Relaxed structures from a DFT study of ZnMe2 adsorbed on hydroxylated monoclinic HfO2(-111), with 2.3 terminal OH and 2.3 bridging OH per nm²

They can include metastable forms and reference structures, such as a clean host or a free molecule. Learned potentials proposed many of the starting structures, and made any amorphous part.

A slab (C2H18Hf36O78Zn), relaxed in r2SCAN+rVV10 with the first 45 atoms held:
135
Lattice="11.8704 0 0 -4.9449 11.0328 0 0 0 32" pbc="T T F"
H 5.751 0.775 5.004
H 0.148 4.439 5
H 6.411 8.122 5.001
O 6.536 0.742 5.556
O 0.933 4.409 5.553
O 7.196 8.091 5.554
H 7.313 2.317 5.789
H 1.708 5.995 5.787
H -3.897 9.674 5.787
O 7.827 3.063 6.194
O 2.221 6.74 6.193
O -3.384 10.418 6.194
O 10.59 0.437 6.717
O 4.985 4.115 6.717
O -0.62 7.793 6.717
O 4.18 0.523 6.891
O -1.425 4.201 6.891
O 4.84 7.878 6.891
O 1.743 1.992 7.309
Hf 9.5 2.307 7.263
O 8.008 5.67 7.308
Hf 3.895 5.984 7.263
O 2.403 9.348 7.307
Hf -1.71 9.662 7.263
Hf 6.26 0.164 7.485
O 8.253 0.694 7.528
Hf 3.756 2.563 7.468
Hf 0.655 3.841 7.484
O 2.648 4.372 7.528
Hf -1.849 6.241 7.467
Hf 6.92 7.519 7.484
O -2.957 8.05 7.527
Hf 4.416 9.918 7.467
Hf 0.508 0.409 7.787
Hf 6.774 4.087 7.787
Hf 1.168 7.764 7.787
O 5.817 2.115 8.188
O 0.213 5.793 8.187
O 6.478 9.47 8.187
O -0.555 2.245 8.378
O 5.71 5.923 8.378
O 0.104 9.6 8.378
O 8.502 3.201 8.729
O 2.897 6.879 8.728
O -2.708 10.556 8.728
O 3.698 2.758 9.432
O -1.907 6.45 9.436
O 4.362 10.121 9.434
O 6.61 0.149 9.79
O 1.005 3.824 9.784
O 7.279 7.505 9.794
O 0.206 0.296 9.938
O 6.472 3.975 9.938
O 0.862 7.66 9.944
Hf 5.494 1.975 10.293
Hf -0.117 5.657 10.296
Hf 6.154 9.332 10.296
Hf -0.271 2.275 10.541
Hf 6 5.954 10.544
O 4.221 0.415 10.622
O -1.383 4.087 10.61
O 4.889 7.768 10.616
Hf 0.388 9.639 10.585
O 9.623 1.678 10.671
O 4.021 5.36 10.665
Hf 2.905 7.174 10.742
O -1.583 9.034 10.698
Hf 8.511 3.49 10.753
Hf -2.693 10.848 10.753
Hf 8.359 0.119 10.982
Hf 2.756 3.802 10.969
Hf -2.844 7.465 10.999
O 2.436 9.151 11.342
O 1.767 1.789 11.352
O 8.037 5.465 11.359
O 7.23 1.946 11.513
O 1.63 5.636 11.489
O -3.967 9.31 11.517
O 4.56 3.013 11.837
O 5.212 10.363 11.844
O -1.065 6.656 11.859
O -0.291 2.534 12.572
O 5.984 6.198 12.575
O 0.396 9.926 12.614
O 8.8 3.504 12.918
O 3.209 7.197 12.904
O 2.419 3.685 13.046
O -2.395 10.89 12.961
O -3.184 7.322 13.1
O 3.092 11.012 13.083
Hf 1.457 1.694 13.495
Hf 7.735 5.346 13.51
Hf 2.134 9.024 13.476
O 6.265 8.744 13.724
O 5.595 1.4 13.791
Hf 7.594 1.912 13.818
Hf 4.497 3.251 13.79
O -0.003 5.049 13.753
Hf 1.989 5.603 13.787
Hf -1.109 6.843 13.833
Hf -3.621 9.28 13.797
Hf 5.156 10.562 13.806
O 0.242 0.092 13.997
Hf -1.268 3.453 14.045
O 6.518 3.765 14.021
Hf 5.01 7.149 14.029
O 0.909 7.436 13.967
Hf -0.627 10.907 14.125
O -1.51 8.885 14.332
O 9.663 1.561 14.421
O 4.062 5.255 14.4
O 3.245 1.757 14.514
O -2.353 5.298 14.572
O 3.935 9.009 14.558
O 0.418 2.704 15.098
O 6.681 6.389 15.097
O 1.133 9.96 15.113
H 0.938 3.454 15.493
H 7.196 7.138 15.494
H 1.619 10.707 15.555
O 7.315 1.267 15.738
O 1.725 4.989 15.713
O 7.967 8.704 15.726
H 8.109 1.245 16.279
H 2.517 4.947 16.255
Zn -0.633 9.003 16.257
H -0.109 6.436 16.352
H -3.188 8.647 16.364
H 4.495 0.789 16.454
H 2.819 0.26 16.66
C -1.088 10.952 16.663
C -0.68 7.171 16.933
H -1.7 6.792 17.053
H -0.847 10.746 17.715
H -0.217 7.138 17.923

A slab (C2H18Hf36O78Zn), relaxed in r2SCAN+rVV10 with the first 45 atoms held:
135
Lattice="11.8704 0 0 -4.9449 11.0328 0 0 0 32" pbc="T T F"
H 5.751 0.775 5.004
H 0.148 4.439 5
H 6.411 8.122 5.001
O 6.536 0.742 5.556
O 0.933 4.409 5.553
O 7.196 8.091 5.554
H 7.313 2.317 5.789
H 1.708 5.995 5.787
H -3.897 9.674 5.787
O 7.827 3.063 6.194
O 2.221 6.74 6.193
O -3.384 10.418 6.194
O 10.59 0.437 6.717
O 4.985 4.115 6.717
O -0.62 7.793 6.717
O 4.18 0.523 6.891
O -1.425 4.201 6.891
O 4.84 7.878 6.891
O 1.743 1.992 7.309
Hf 9.5 2.307 7.263
O 8.008 5.67 7.308
Hf 3.895 5.984 7.263
O 2.403 9.348 7.307
Hf -1.71 9.662 7.263
Hf 6.26 0.164 7.485
O 8.253 0.694 7.528
Hf 3.756 2.563 7.468
Hf 0.655 3.841 7.484
O 2.648 4.372 7.528
Hf -1.849 6.241 7.467
Hf 6.92 7.519 7.484
O -2.957 8.05 7.527
Hf 4.416 9.918 7.467
Hf 0.508 0.409 7.787
Hf 6.774 4.087 7.787
Hf 1.168 7.764 7.787
O 5.817 2.115 8.188
O 0.213 5.793 8.187
O 6.478 9.47 8.187
O -0.555 2.245 8.378
O 5.71 5.923 8.378
O 0.104 9.6 8.378
O 8.502 3.201 8.729
O 2.897 6.879 8.728
O -2.708 10.556 8.728
O 3.698 2.773 9.437
O -1.904 6.443 9.434
O 4.358 10.113 9.431
O 6.61 0.146 9.783
O 1.014 3.827 9.795
O 7.27 7.504 9.79
O 0.207 0.298 9.937
O 6.467 3.982 9.944
O 0.866 7.651 9.938
Hf 5.488 1.979 10.297
Hf -0.111 5.655 10.297
Hf 6.154 9.33 10.292
Hf -0.265 2.277 10.544
Hf 0.389 9.63 10.541
O 4.222 0.41 10.61
O -1.376 4.091 10.617
Hf 5.993 5.962 10.585
O 4.881 7.77 10.622
O 9.627 1.682 10.665
Hf 8.51 3.496 10.743
O 4.022 5.357 10.698
O -1.587 9.034 10.67
Hf 2.912 7.17 10.753
Hf -2.7 10.845 10.753
Hf 8.361 0.125 10.969
Hf 2.761 3.788 11
Hf -2.851 7.475 10.982
O 8.041 5.474 11.342
O 1.772 1.788 11.358
O 2.427 9.145 11.352
O 7.235 1.958 11.489
O 1.639 5.633 11.517
O -3.98 9.301 11.512
O -1.053 6.686 11.844
O 5.22 10.368 11.836
O 4.541 2.979 11.859
O -0.282 2.52 12.575
O 6.001 6.249 12.614
O 0.37 9.889 12.572
O 8.814 3.519 12.905
O -2.41 10.86 12.918
O 8.024 0.007 13.046
O 3.211 7.213 12.96
O 2.421 3.644 13.1
O -3.174 7.335 13.082
Hf 1.469 1.668 13.509
Hf 7.74 5.346 13.476
Hf 2.117 9.049 13.495
O 0 5.066 13.723
O 5.602 1.371 13.753
Hf 7.594 1.925 13.788
Hf 4.496 3.166 13.834
Hf 1.984 5.603 13.797
Hf -1.109 6.884 13.806
O 6.255 8.755 13.79
Hf -3.616 9.267 13.817
Hf 5.157 10.606 13.79
O 0.252 0.088 14.022
Hf -1.255 3.471 14.029
O 6.514 3.758 13.968
O 0.902 7.448 13.996
Hf -0.607 10.808 14.045
Hf 4.979 7.229 14.125
O 4.094 5.208 14.333
O 9.667 1.577 14.401
O -1.547 8.916 14.421
O 3.905 9.111 14.514
O 3.253 1.621 14.572
O -2.33 5.331 14.558
O 0.416 2.712 15.096
O 6.739 6.283 15.113
O 1.078 10.06 15.097
H 0.931 3.46 15.494
H 1.599 10.81 15.493
H 7.225 7.032 15.553
O 7.331 1.31 15.713
O 1.698 5.029 15.725
O 7.976 8.622 15.738
H 8.124 1.269 16.254
Zn 4.969 5.328 16.263
H -3.1 8.6 16.278
H 5.507 2.764 16.371
H 2.411 4.976 16.367
H 5.153 8.149 16.457
C 4.518 7.278 16.667
H 3.479 7.617 16.665
C 4.916 3.496 16.937
H 3.895 3.111 17.027
H 4.76 7.073 17.719
H 5.348 3.464 17.941

A slab (C2H18Hf36O78Zn), relaxed in r2SCAN+rVV10 with the first 45 atoms held:
135
Lattice="11.8704 0 0 -4.9449 11.0328 0 0 0 32" pbc="T T F"
H 5.751 0.775 5.004
H 0.148 4.439 5
H 6.411 8.122 5.001
O 6.536 0.742 5.556
O 0.933 4.409 5.553
O 7.196 8.091 5.554
H 7.313 2.317 5.789
H 1.708 5.995 5.787
H -3.897 9.674 5.787
O 7.827 3.063 6.194
O 2.221 6.74 6.193
O -3.384 10.418 6.194
O 10.59 0.437 6.717
O 4.985 4.115 6.717
O -0.62 7.793 6.717
O 4.18 0.523 6.891
O -1.425 4.201 6.891
O 4.84 7.878 6.891
O 1.743 1.992 7.309
Hf 9.5 2.307 7.263
O 8.008 5.67 7.308
Hf 3.895 5.984 7.263
O 2.403 9.348 7.307
Hf -1.71 9.662 7.263
Hf 6.26 0.164 7.485
O 8.253 0.694 7.528
Hf 3.756 2.563 7.468
Hf 0.655 3.841 7.484
O 2.648 4.372 7.528
Hf -1.849 6.241 7.467
Hf 6.92 7.519 7.484
O -2.957 8.05 7.527
Hf 4.416 9.918 7.467
Hf 0.508 0.409 7.787
Hf 6.774 4.087 7.787
Hf 1.168 7.764 7.787
O 5.817 2.115 8.188
O 0.213 5.793 8.187
O 6.478 9.47 8.187
O -0.555 2.245 8.378
O 5.71 5.923 8.378
O 0.104 9.6 8.378
O 8.502 3.201 8.729
O 2.897 6.879 8.728
O -2.708 10.556 8.728
O 3.701 2.766 9.435
O -1.907 6.436 9.431
O 4.358 10.127 9.436
O 6.619 0.149 9.794
O 1.005 3.827 9.79
O 7.271 7.501 9.783
O 0.202 0.304 9.943
O 6.471 3.974 9.938
O 0.867 7.653 9.937
Hf 5.494 1.977 10.297
Hf -0.111 5.652 10.292
Hf 6.148 9.334 10.296
Hf 5.995 5.953 10.541
Hf 0.395 9.632 10.544
O 4.229 0.413 10.616
Hf -0.272 2.284 10.585
O -1.384 4.093 10.622
O 4.882 7.765 10.61
O 9.627 1.679 10.698
O 4.018 5.356 10.67
O -1.583 9.037 10.665
Hf -2.7 10.851 10.742
Hf 8.517 3.493 10.754
Hf 2.905 7.168 10.753
Hf 8.366 0.11 10.999
Hf 2.754 3.797 10.983
Hf -2.849 7.48 10.969
O 1.776 1.796 11.342
O 8.033 5.467 11.352
O 2.432 9.143 11.358
O 7.244 1.954 11.517
O 1.625 5.624 11.512
O -3.975 9.314 11.489
O 4.552 3.008 11.845
O -1.045 6.69 11.836
O 5.201 10.334 11.858
O -0.265 2.571 12.614
O 5.975 6.211 12.572
O 0.379 9.875 12.575
O 3.196 7.182 12.918
O -2.396 10.874 12.904
O 8.816 3.534 12.961
O -3.186 7.362 13.046
O 2.432 3.657 13.083
O 3.082 10.999 13.099
Hf 1.475 1.668 13.476
Hf 7.722 5.371 13.495
Hf 2.13 9.024 13.51
O 5.605 1.389 13.723
Hf 7.589 1.925 13.797
Hf 4.496 3.206 13.807
O -0.01 5.077 13.791
Hf 1.989 5.59 13.818
Hf -1.108 6.928 13.79
O 6.262 8.726 13.752
Hf -3.616 9.28 13.787
Hf 5.157 10.521 13.833
O 0.249 0.08 13.967
O 6.507 3.769 13.997
Hf 4.998 7.131 14.045
O 0.913 7.443 14.021
Hf -0.595 10.826 14.029
Hf -1.287 3.552 14.126
O 9.7 1.53 14.334
O 4.058 5.239 14.421
O -1.543 8.932 14.4
O -2.36 5.434 14.514
O 3.275 1.653 14.559
O 3.913 8.977 14.573
O 0.473 2.605 15.114
O 6.684 6.382 15.097
O 1.077 10.067 15.097
H 7.205 7.131 15.493
H 1.592 10.816 15.494
H 0.959 3.352 15.555
O 7.305 1.347 15.725
O 1.711 4.945 15.738
O -3.88 8.664 15.712
Zn 10.578 1.65 16.26
H 2.505 4.923 16.279
H -3.088 8.624 16.254
H 6.143 10.112 16.344
H 8.02 1.288 16.363
H -1.115 4.472 16.456
C 10.121 3.6 16.663
H 9.082 3.937 16.662
C 5.594 10.854 16.939
H 4.575 10.481 17.087
H -1.506 3.393 17.716
H 6.084 10.818 17.915
